Relaxed point defects in MnFe4Si3 (Amm2)

Each is one defect in a periodic cell, named by the atoms that it adds and removes. Nearby atoms may have rearranged, and its site needn't be the most stable one. Unless it was free, the lattice is the bulk crystal's, which may come from another functional.

One interstitial Br atom (BrFe48Mn12Si36, net moment 128.8 μB), relaxed in r2SCAN with the lattice free:
97
Lattice="9.4119 0 -0.0103 4.6949 -5.8464 10.3683 -0.0221 -23.3856 20.7469" pbc="T T T"
Fe 7.114 -1.249 1.539
Fe 2.077 -1.668 1.81
Si 4.746 -2.357 2.233
Si 9.303 -2.347 2.22
Fe 2.351 -4.497 5.104
Fe 7.051 -4.483 5.059
Si 4.696 -3.535 5.656
Si 9.397 -3.543 5.667
Fe 4.669 -5.848 5.941
Fe 9.427 -5.848 5.944
Si 7.064 -5.848 6.921
Si 2.338 -5.848 7.006
Fe 1.165 -7.853 7.718
Fe 3.532 -7.844 7.692
Fe 5.866 -7.846 7.698
Fe 8.236 -7.844 7.726
Si 4.632 -5.848 8.308
Si 9.443 -5.848 8.288
Si 4.69 -9.394 9.122
Si 9.411 -9.427 9.096
Fe 6.855 -5.848 9.207
Fe 11.782 -5.848 9.415
Si 2.428 -8.229 9.723
Si 6.999 -8.243 9.735
Mn 9.673 -7.33 10.265
Si 2.351 -11.695 10.441
Mn 4.675 -7.209 10.357
Si 7.074 -11.695 10.546
Fe 3.527 -9.722 11.173
Fe 5.866 -9.73 11.18
Fe 8.242 -9.699 11.159
Fe 10.584 -9.707 11.152
Si 4.691 -11.695 11.818
Si 9.404 -11.695 11.802
Fe 2.336 -11.695 12.848
Fe 7.053 -11.695 12.891
Si 2.341 -13.989 13.249
Si 11.753 -9.4 13.239
Si 7.084 -13.934 13.3
Si 7.084 -9.456 13.3
Mn 4.696 -13.033 13.844
Mn 9.427 -13.029 13.828
Mn 4.696 -10.357 13.844
Mn 9.427 -10.361 13.828
Fe 1.154 -15.561 14.64
Fe 8.22 -15.562 14.626
Fe 3.513 -15.541 14.646
Fe 5.847 -15.534 14.643
Fe 11.745 -13.06 15.427
Fe 7.046 -13.046 15.472
Si 4.68 -14.001 16.046
Si 9.391 -14.009 16.024
Fe 2.335 -17.541 16.385
Fe 7.019 -17.541 16.357
Si 7.046 -15.229 16.7
Si 11.746 -15.198 16.662
Mn 4.683 -18.903 17.269
Mn 9.403 -18.903 17.273
Mn 4.683 -16.179 17.269
Mn 9.403 -16.179 17.273
Fe 2.317 -18.774 18.848
Fe 11.729 -16.309 18.837
Fe 7.047 -18.882 18.889
Fe 7.047 -16.201 18.889
Si 4.694 -19.809 19.475
Si 9.385 -19.842 19.49
Fe 4.625 -17.541 19.815
Fe 9.485 -17.541 19.803
Si 2.282 -20.993 20.114
Si 7.123 -21.007 20.092
Mn 4.956 -21.906 20.644
Mn 9.37 -22.027 20.725
Fe 5.867 -19.529 21.531
Fe 8.222 -19.514 21.541
Fe 10.561 -19.506 21.549
Fe 12.937 -19.537 21.528
Br 3.271 -23.388 21.604
Fe 7.091 -22.141 22.286
Fe 11.466 -21.722 22.547
Si 4.724 -21.032 22.98
Si 9.281 -21.043 22.967
Fe 9.272 -23.388 23.265
Fe 5 -23.388 23.354
Si 7.095 -23.388 24.401
Si 11.642 -23.388 24.361
Fe 3.503 -25.367 25.005
Fe 5.849 -25.368 25.008
Fe 8.208 -25.387 25.014
Fe 10.542 -25.394 25.011
Si 9.377 -23.388 25.645
Si 4.644 -23.388 25.658
Si 7.029 -25.731 27.04
Si 11.741 -25.7 27.068
Fe 5.844 -27.236 28.444
Fe 12.922 -27.239 28.428
Fe 8.214 -27.238 28.473
Fe 10.555 -27.23 28.454
